Relaxed crystal structures

Ga3Se4 (C2/m), relaxed in r2SCAN+rVV10:
{"group": "C2/m", "cell": {"a": 14.227, "b": 3.792, "c": 14.207, "beta": 107.75}, "sites": [["Ga", "4i", 0.0145, 0, 0.0886], ["Ga", "4i", 0.721, 0, 0.2845], ["Ga", "4i", 0.4781, 0, 0.3153], ["Se", "4i", 0.1925, 0, 0.1696], ["Se", "4i", 0.4292, 0, 0.1356], ["Se", "4i", 0.6448, 0, 0.408], ["Se", "4i", 0.899, 0, 0.3715]]}

Ga3Se4 (P2/c), relaxed in r2SCAN+rVV10:
{"group": "P2/c", "cell": {"a": 14.034, "b": 7.661, "c": 6.618, "beta": 90.03}, "sites": [["Ga", "4g", 0.0864, 0.1289, 0.2406], ["Ga", "4g", 0.3098, 0.1262, 0.5812], ["Ga", "4g", 0.2985, 0.6259, 0.584], ["Se", "4g", 0.1425, 0.1482, 0.5948], ["Se", "4g", 0.1351, 0.6157, 0.5677], ["Se", "4g", 0.3838, 0.1265, 0.9184], ["Se", "4g", 0.3817, 0.621, 0.9145]]}

Ga3Se4 (Pnnm), relaxed in r2SCAN+rVV10:
{"group": "Pnnm", "cell": {"a": 12.524, "b": 15.729, "c": 3.81}, "sites": [["Ga", "4g", 0.9596, 0.0698, 0], ["Ga", "4g", 0.2155, 0.3463, 0], ["Ga", "4g", 0.452, 0.2142, 0], ["Se", "4g", 0.7639, 0.0622, 0], ["Se", "4g", 0.0213, 0.3679, 0], ["Se", "4g", 0.5346, 0.3525, 0], ["Se", "4g", 0.2664, 0.2039, 0]]}

Ga3Se4 (Cc), relaxed in r2SCAN+rVV10:
{"group": "Cc", "cell": {"a": 19.527, "b": 11.466, "c": 6.639, "beta": 109.11}, "sites": [["Ga", "4a", 0, 0.4187, 0], ["Ga", "4a", 0.344, 0.4133, 0.0326], ["Ga", "4a", 0.6421, 0.3955, 0.018], ["Ga", "4a", 0.0326, 0.7717, 0.0119], ["Ga", "4a", 0.3474, 0.7573, 0.0304], ["Ga", "4a", 0.6828, 0.745, 0.0455], ["Se", "4a", 0.3738, 0.0767, 0.3676], ["Se", "4a", 0.7184, 0.0918, 0.3918], ["Se", "4a", 0.061, 0.4219, 0.3863], ["Se", "4a", 0.3987, 0.4186, 0.4217], ["Se", "4a", 0.704, 0.4418, 0.3979], ["Se", "4a", 0.051, 0.7607, 0.4042], ["Se", "4a", 0.4002, 0.7529, 0.4177], ["Se", "4a", 0.7161, 0.765, 0.427]]}

Ga3Se4 (P2), relaxed in r2SCAN+rVV10:
{"group": "P2", "cell": {"a": 5.473, "b": 5.347, "c": 12.272, "beta": 98.55}, "sites": [["Ga", "1a", 0, 0, 0], ["Ga", "1d", 0.5, 0.3581, 0.5], ["Ga", "2e", 0.076, 0.4978, 0.2328], ["Ga", "2e", 0.4161, 0.9948, 0.7636], ["Se", "2e", 0.1292, 0.2489, 0.6494], ["Se", "2e", 0.2324, 0.7294, 0.8946], ["Se", "2e", 0.3043, 0.2638, 0.1072], ["Se", "2e", 0.3513, 0.7584, 0.351]]}

Ga3Se4 (P-1), relaxed in r2SCAN+rVV10:
{"group": "P-1", "cell": {"a": 7.677, "b": 6.618, "c": 20.635, "alpha": 95.54, "beta": 89.53, "gamma": 89.74}, "sites": [["Ga", "2i", 0.5182, 0.0135, 0.0583], ["Ga", "2i", 0.2568, 0.5223, 0.0589], ["Ga", "2i", 0.7466, 0.5364, 0.0594], ["Ga", "2i", -0.0042, 0.4051, 0.2182], ["Ga", "2i", 0.2705, 0.8986, 0.2174], ["Ga", "2i", 0.0038, 0.7914, 0.3682], ["Ga", "2i", 0.5009, 0.7944, 0.3642], ["Ga", "2i", 0.2528, 0.2907, 0.3683], ["Ga", "2i", 0.7556, 0.2957, 0.3645], ["Se", "2i", 0.0007, 0.3509, 0.1021], ["Se", "2i", 0.5021, 0.3667, 0.1114], ["Se", "2i", 0.2377, 0.882, 0.1022], ["Se", "2i", 0.7642, 0.8749, 0.1063], ["Se", "2i", 0.9864, 0.7716, 0.253], ["Se", "2i", 0.5237, 0.7441, 0.2526], ["Se", "2i", 0.2764, 0.2687, 0.2531], ["Se", "2i", 0.746, 0.2394, 0.253], ["Se", "2i", 0.0029, 0.1415, 0.4205], ["Se", "2i", 0.5042, 0.1445, 0.4195], ["Se", "2i", 0.2517, 0.6412, 0.4204], ["Se", "2i", 0.7507, 0.645, 0.4196]]}

Ga3Se4 (P-3m1), relaxed in r2SCAN+rVV10:
{"group": "P-3m1", "cell": {"a": 3.78, "c": 27.031}, "sites": [["Ga", "2c", 0, 0, 0.0449], ["Se", "2d", "1/3", "2/3", 0.0872], ["Se", "2d", "2/3", "1/3", 0.2077], ["Ga", "2c", 0, 0, 0.2493], ["Se", "2c", 0, 0, 0.3353], ["Ga", "2d", "2/3", "1/3", 0.3944], ["Se", "2d", "1/3", "2/3", 0.4398]]}

Ga3Se4 (P2/m), relaxed in r2SCAN+rVV10:
{"group": "P2/m", "cell": {"a": 6.649, "b": 3.813, "c": 14.036, "beta": 90.26}, "sites": [["Ga", "2m", 0.0181, 0, 0.0861], ["Ga", "2m", 0.3294, 0, 0.2993], ["Ga", "2n", 0.8346, 0.5, 0.3091], ["Se", "2m", 0.356, 0, 0.1364], ["Se", "2n", 0.8086, 0.5, 0.1415], ["Se", "2m", 0.6622, 0, 0.3829], ["Se", "2n", 0.1679, 0.5, 0.3826]]}

Ga3Se4 (Pnma), relaxed in r2SCAN+rVV10:
{"group": "Pnma", "cell": {"a": 24.794, "b": 3.799, "c": 15.81}, "sites": [["Ga", "4c", 0.7286, 0.75, 0.041], ["Ga", "4c", 0.8523, 0.25, 0.9555], ["Ga", "4c", 0.8496, 0.75, 0.1718], ["Ga", "4c", 0.9809, 0.25, 0.2561], ["Ga", "4c", 0.1067, 0.75, 0.1836], ["Ga", "4c", 0.0946, 0.25, 0.3991], ["Se", "4c", 0.7534, 0.25, 0.9496], ["Se", "4c", 0.8911, 0.75, 0.0335], ["Se", "4c", 0.7559, 0.75, 0.1817], ["Se", "4c", 0.8817, 0.25, 0.2563], ["Se", "4c", 0.0085, 0.75, 0.1676], ["Se", "4c", 0.1408, 0.25, 0.2643], ["Se", "4c", 0.0004, 0.25, 0.4001], ["Se", "4c", 0.1304, 0.75, 0.4807]]}

Ga3Se4 (Amm2), relaxed in r2SCAN+rVV10:
{"group": "Amm2", "cell": {"a": 11.513, "b": 3.823, "c": 17.103}, "sites": [["Ga", "4c", 0.1743, 0, 0], ["Ga", "4c", 0.1058, 0, 0.6874], ["Ga", "4c", 0.3461, 0, 0.3238], ["Se", "4c", 0.241, 0, 0.5792], ["Se", "4c", 0.1523, 0, 0.2714], ["Se", "4c", 0.3468, 0, 0.9141], ["Se", "2a", 0, 0, 0.9303], ["Se", "2b", 0.5, 0, 0.2348]]}

Ga3Se4 (P2/c), relaxed in r2SCAN+rVV10:
{"group": "P2/c", "cell": {"a": 14.213, "b": 7.655, "c": 6.608, "beta": 98.99}, "sites": [["Ga", "4g", 0.0864, 0.1287, 0.2715], ["Ga", "4g", 0.3095, 0.1284, 0.6889], ["Ga", "4g", 0.3012, 0.6267, 0.6832], ["Se", "4g", 0.1419, 0.1487, 0.6444], ["Se", "4g", 0.1375, 0.6164, 0.6184], ["Se", "4g", 0.3838, 0.1252, 0.3773], ["Se", "4g", 0.3853, 0.6213, 0.38]]}

Ga3Se4 (Pnma), relaxed in r2SCAN+rVV10:
{"group": "Pnma", "cell": {"a": 12.403, "b": 3.79, "c": 30.428}, "sites": [["Ga", "4c", 0.0112, 0.25, 0.2467], ["Ga", "4c", 0.0615, 0.25, 0.5594], ["Ga", "4c", 0.136, 0.25, 0.4861], ["Ga", "4c", 0.1863, 0.25, 0.0622], ["Ga", "4c", 0.2423, 0.25, 0.7894], ["Ga", "4c", 0.4439, 0.25, 0.3709], ["Se", "4c", 0.0474, 0.25, 0.4141], ["Se", "4c", 0.0892, 0.25, 0.1782], ["Se", "4c", 0.1865, 0.25, 0.8642], ["Se", "4c", 0.2303, 0.25, 0.602], ["Se", "4c", 0.2373, 0.25, 0.9838], ["Se", "4c", 0.314, 0.25, 0.2439], ["Se", "4c", 0.4399, 0.25, 0.7952], ["Se", "4c", 0.4989, 0.25, 0.4442]]}
